Crystal record: Li5TiNAs2 (P4/mmm)

The formula and the starting structure were drawn at random, so another structure may well be more stable.

Method
Structure relaxed by PBEsol in the program Quantum ESPRESSO. Relaxed separately: the machine-learned potential MACE-MPA-0 and LDA (VASP).

Computing times, on virtual CPUs of a shared server
Method | k-points | One run
PBEsol (Quantum ESPRESSO) | 6×6×8 | 3.2 min on 8 CPUs
LDA (VASP) | 6×6×8 | not given
r2SCAN (VASP) | 6×6×8 | not given
MACE-MPA-0 | n/a | under 1 s on 1 CPU
One run is the wall time to compute the 9-atom cell from scratch, at fixed geometry with those k-points, plus any analysis of its bands, orbitals and charges, which differs between methods.

The density of states is a broadened average over interpolated bands, and can be 20% or more from the value at the Fermi level itself. A review of the runs doubts the density of states, as the k-mesh, or the interpolation on it, may be too coarse. A review of the runs doubts the density of states, as the average over energy may be far from the value at the Fermi level itself, and can even change the other way.

Structure
The crystal is tetragonal (P4/mmm). Its primitive cell in JSON:
{"lattice_angstrom": [[5.5009, 0.0, 0.0], [0.0, 5.5009, 0.0], [0.0, 0.0, 3.9823]], "species": ["Li", "Li", "Li", "Li", "Li", "N", "Ti", "As", "As"], "fractional": [[0.5, 0.5, 0.0], [0.2438, 0.7562, 0.5], [0.2438, 0.2438, 0.5], [0.7562, 0.2438, 0.5], [0.7562, 0.7562, 0.5], [0.0, 0.0, 0.5], [0.0, 0.0, 0.0], [0.5, 0.0, 0.0], [0.0, 0.5, 0.0]]}

Properties
Method | Formation energy (eV/atom) | Volume per atom (Å³) | Bulk modulus (GPa) | Density of states at E_F (states/eV per atom)
PBEsol | −0.760 | 13.39 | n/a | 0.14
MACE-MPA-0 | −0.678 | 13.94 | 48 | n/a
LDA | −0.837 | 13.02 | n/a | 0.14

It has no band gap in PBEsol, and the states at the Fermi level are mainly As p and Ti d.

Stability
At 0 K, MACE-MPA-0 finds it unstable, with imaginary vibration at the zone centre (down to 284i cm⁻¹).